Relaxed surfaces of Sm3CuGeS7 (P63)

Miller indices refer to the conventional cell with roughly a = 10.1 Å, c = 5.8 Å. A slab's termination, or an adsorbate's site, needn't be the most stable one. Unless it was free, the lattice is the bulk crystal's, which may come from another functional.

A (10-10) slab (4 Cu, 4 Ge, 28 S and 12 Sm atoms), relaxed in r2SCAN:
48
Lattice="5.8251 0 0 0 10.0574 0 0 0 32.5197" pbc="T T F"
S 1.261 3.322 7.746
S 1.307 6.985 8.221
Ge 0.492 5.007 8.899
S 4.136 5.06 9.084
Sm 0.121 9.42 9.067
S 2.902 9.784 9.492
Sm 2.833 2.654 9.921
S 5.666 1.714 10.488
Sm 2.898 7.062 10.695
S 1.34 4.782 11.018
S 5.711 7.974 11.195
Cu 2.77 0.023 11.761
Cu 5.595 0.026 11.947
S 2.758 2.089 12.673
S 4.306 5.373 12.821
Sm 5.823 2.977 12.998
S 2.782 8.36 13.225
Sm 0.032 7.624 13.95
S 5.688 0.369 14.142
S 1.223 5.031 14.836
Ge 3.403 5.038 14.817
Sm 2.906 0.514 14.976
S 4.313 3.14 15.53
S 4.315 6.618 16.103
S 1.403 8.468 16.417
S 1.401 1.889 16.99
Sm 5.819 4.515 17.544
Ge 0.491 10.048 17.703
S 4.135 10.055 17.684
S 2.775 4.66 18.378
Sm 2.945 7.462 18.57
S 5.695 6.726 19.294
Sm 2.911 2.052 19.522
S 1.394 9.713 19.698
S 5.67 2.94 19.847
Cu 2.683 5.003 20.573
Cu 5.683 5.006 20.759
S 2.798 7.113 21.325
S 4.252 0.247 21.501
Sm 5.81 8.024 21.825
S 2.753 3.315 22.032
Sm 5.746 2.375 22.599
S 5.815 5.302 23.028
S 1.224 10.027 23.435
Sm 3.033 5.666 23.453
Ge 3.404 0.022 23.621
S 4.219 8.101 24.299
S 4.173 1.706 24.774

A (10-11) slab (6 Cu, 6 Ge, 42 S and 18 Sm atoms), relaxed in r2SCAN with the first 34 atoms held:
72
Lattice="10.0574 0 0 5.0287 10.4783 0 0 0 31.2434" pbc="T T F"
Sm 7.612 3.269 12.074
Sm 2.939 2.558 12.549
S 5.029 4.711 12.572
Cu 10.057 1.496 12.988
S 10.057 8.743 13.379
S 7.972 0.863 13.503
S 1.746 0.376 13.829
Sm 10.551 5.824 13.868
Ge 5.029 5.924 14.386
S 6.615 7.484 14.43
S 8.311 4.321 14.694
S 13.192 7.04 14.727
S 4.721 1.651 14.827
Sm 14.592 9.516 14.903
S 2.085 3.833 15.021
Ge 10.057 9.957 15.193
Cu 10.057 3.115 15.409
Sm 7.119 2.304 16.223
S 5.337 4.756 16.254
S 11.952 9.846 16.355
S 9.719 1.319 16.702
Sm 2.445 1.593 16.698
S 10.396 6.616 16.664
S 8.471 9.402 16.651
Sm 7.612 6.507 16.916
Sm 2.939 5.796 17.391
S 5.029 7.949 17.414
Cu 10.057 4.735 17.83
S 5.029 1.503 18.221
S 7.972 4.102 18.345
S 1.746 3.614 18.671
Sm 10.551 9.063 18.71
Ge 5.029 9.163 19.228
S 1.586 0.243 19.272
S 4.965 1.43 7.586
S 10.055 5.286 8.507
Ge 5.051 2.577 9.286
Sm 10.622 2.724 9.414
S 6.497 4.309 9.551
S 3.132 3.796 9.82
S 9.672 8.775 9.848
S 8.393 1.227 9.918
Ge 10.013 6.616 10.191
Sm 4.508 6.044 10.316
S 2.081 0.679 10.375
Cu 5.028 10.444 10.644
Sm 11.998 9.718 11.295
S 5.331 1.571 11.375
S 11.953 6.732 11.39
S 4.755 8.481 11.629
S 8.425 6.176 11.755
Sm 7.575 8.929 11.87
S 10.418 3.495 12.015
S 8.361 7.47 19.514
Sm 9.479 2.285 19.601
S 13.201 10.271 19.621
S 12.136 6.98 19.767
S 4.79 4.777 19.87
Ge 5.07 2.555 20.245
Cu 10.075 6.207 20.268
Sm 7.281 5.413 21.098
S 5.37 8.016 21.128
S 6.994 2.556 21.338
Sm 2.396 4.638 21.359
S 9.781 4.308 21.484
S 10.441 9.571 21.53
Sm 7.82 9.393 21.554
S 3.401 2.028 21.658
Sm 12.82 8.543 21.921
Cu 10.11 7.508 22.712
S 7.942 7.207 23.111
S 12.044 6.504 23.344

A (10-12) slab (8 Cu, 8 Ge, 56 S and 24 Sm atoms), relaxed in r2SCAN with the first 39 atoms held:
96
Lattice="10.0574 0 0 0 18.3681 0 0 0 26.3336" pbc="T T F"
Sm 2.939 1.993 11.121
S 7.114 10.832 11.079
S 1.894 6.173 11.188
Cu 0 0.854 11.264
Cu 5.029 10.038 11.264
S 8.471 5.667 11.358
S 1.586 14.509 11.472
S 7.972 0.107 11.594
S 8.163 14.003 11.641
S 5.029 4.064 11.71
Sm 2.09 9.041 11.835
S 1.746 17.919 11.78
S 4.69 7.964 12.038
Sm 7.474 8.23 12.106
S 0.308 11.397 12.512
Sm 9.564 16.345 12.464
Ge 5.029 16.694 12.86
S 4.721 0.518 13.079
Sm 0.494 4.797 13.254
S 5.368 13.083 13.397
S 0 7.741 13.552
Sm 2.584 12.912 13.612
S 8.311 3.129 13.655
S 2.085 2.572 13.841
Ge 5.029 4.756 13.78
Sm 7.967 12.101 13.883
Cu 0 1.777 14.026
Cu 5.029 10.961 14.026
S 6.923 16.28 13.951
S 3.442 15.774 14.12
S 6.615 6.249 14.234
S 3.134 5.743 14.403
S 2.944 10.215 14.356
S 6.775 9.658 14.543
S 0 14.172 14.473
Sm 7.119 0.78 14.597
S 9.719 18.072 14.8
Sm 2.445 18.337 14.869
Sm 4.535 8.085 15.226
Ge 5.001 2.744 7.82
S 10.038 5.669 7.943
S 5.608 11.321 7.982
S 5.823 14.804 8.012
S 8.355 1.373 8.152
Sm 0.6 2.94 8.181
S 3.803 14.286 8.325
S 2.056 0.59 8.389
Sm 2.945 11.327 8.482
S 6.411 4.434 8.607
Cu 5.062 9.235 8.644
Cu 9.995 18.306 8.586
Sm 7.949 10.085 8.704
S 3.121 3.873 8.819
S 2.937 8.677 8.879
S 0.116 12.153 8.869
S 6.685 7.811 9.113
Sm 7.072 17.489 9.221
S 9.559 16.241 9.287
Sm 2.221 16.487 9.493
S 5.261 1.226 9.699
Sm 4.472 6.168 9.729
Ge 0.004 6.411 9.954
S 9.802 8.644 10.256
Sm 5.625 13.203 10.375
Sm 7.45 2.865 10.617
S 0.299 3.004 10.83
S 5.016 16.042 10.779
Ge 0.009 12.973 10.937
S 3.396 11.561 11.071
S 5.329 3.059 15.169
Ge 0.038 8.237 15.74
S 9.802 10.476 15.776
Sm 5.571 14.891 15.902
Sm 7.617 4.546 16.194
S 0.302 4.707 16.184
S 3.397 13.213 16.351
Sm 2.948 3.778 16.483
S 7.088 12.671 16.501
S 5.116 18.092 16.473
Cu 5.056 11.805 16.703
Cu 0.021 2.615 16.841
Ge 0.049 14.603 16.752
S 1.937 8.03 16.86
S 8.378 7.464 16.979
Sm 2.154 10.911 17.049
S 1.636 16.164 17.115
S 7.949 1.835 17.204
Sm 7.449 10.09 17.181
S 1.785 1.352 17.299
S 8.185 15.73 17.304
Sm 9.746 17.959 17.509
S 4.772 9.752 17.568
S 5.273 5.048 17.867
S 0.348 12.869 18.082
Ge 5.854 0.941 18.303
S 4.656 3.184 18.601

A (0001) slab (4 Cu, 4 Ge, 28 S and 12 Sm atoms), relaxed in r2SCAN with the first 22 atoms held:
48
Lattice="10.0574 0 0 -5.0287 8.71 0 0 0 27.8401" pbc="T T F"
S 5.337 0.894 11.546
S 3.134 3.641 11.546
S 6.615 4.175 11.546
Cu 0 0 12.844
S 0.339 2.212 12.92
S -3.283 7.311 12.92
S 2.944 7.897 12.92
Sm 2.939 1.127 13.069
Sm 7.612 1.982 13.069
Sm 4.535 5.602 13.069
Ge 0 5.807 13.555
S 5.029 2.903 14.285
S -1.586 4.535 14.459
S 1.894 5.069 14.459
S -0.308 7.816 14.459
Cu 0 0 15.756
S 2.085 0.813 15.832
S 8.311 1.399 15.832
S 4.69 6.498 15.832
Sm 0.494 3.108 15.982
Sm -2.584 6.728 15.982
Sm 2.09 7.583 15.982
Ge 0 5.807 8.139
S -1.66 4.529 8.459
S 1.937 5.008 8.459
S -0.276 7.883 8.459
Cu 0 0 10.053
S 2.068 0.784 10.066
S 8.344 1.399 10.066
S 4.674 6.526 10.066
Sm 0.506 3.042 10.237
Sm -2.647 6.751 10.237
Sm 2.141 7.627 10.237
Ge 5.029 2.903 10.599
S 0 5.807 11.36
Ge 5.029 2.903 16.464
S 0 5.807 17.088
S 5.225 0.812 17.25
S 3.119 3.779 17.25
S 6.742 4.119 17.25
Cu 0 0 18.744
Sm 2.858 1.409 18.714
Sm 7.408 1.77 18.714
Sm 4.82 5.531 18.714
S 0.177 2.235 18.781
S -3.182 7.439 18.781
S 3.005 7.746 18.781
S 5.029 2.903 19.993
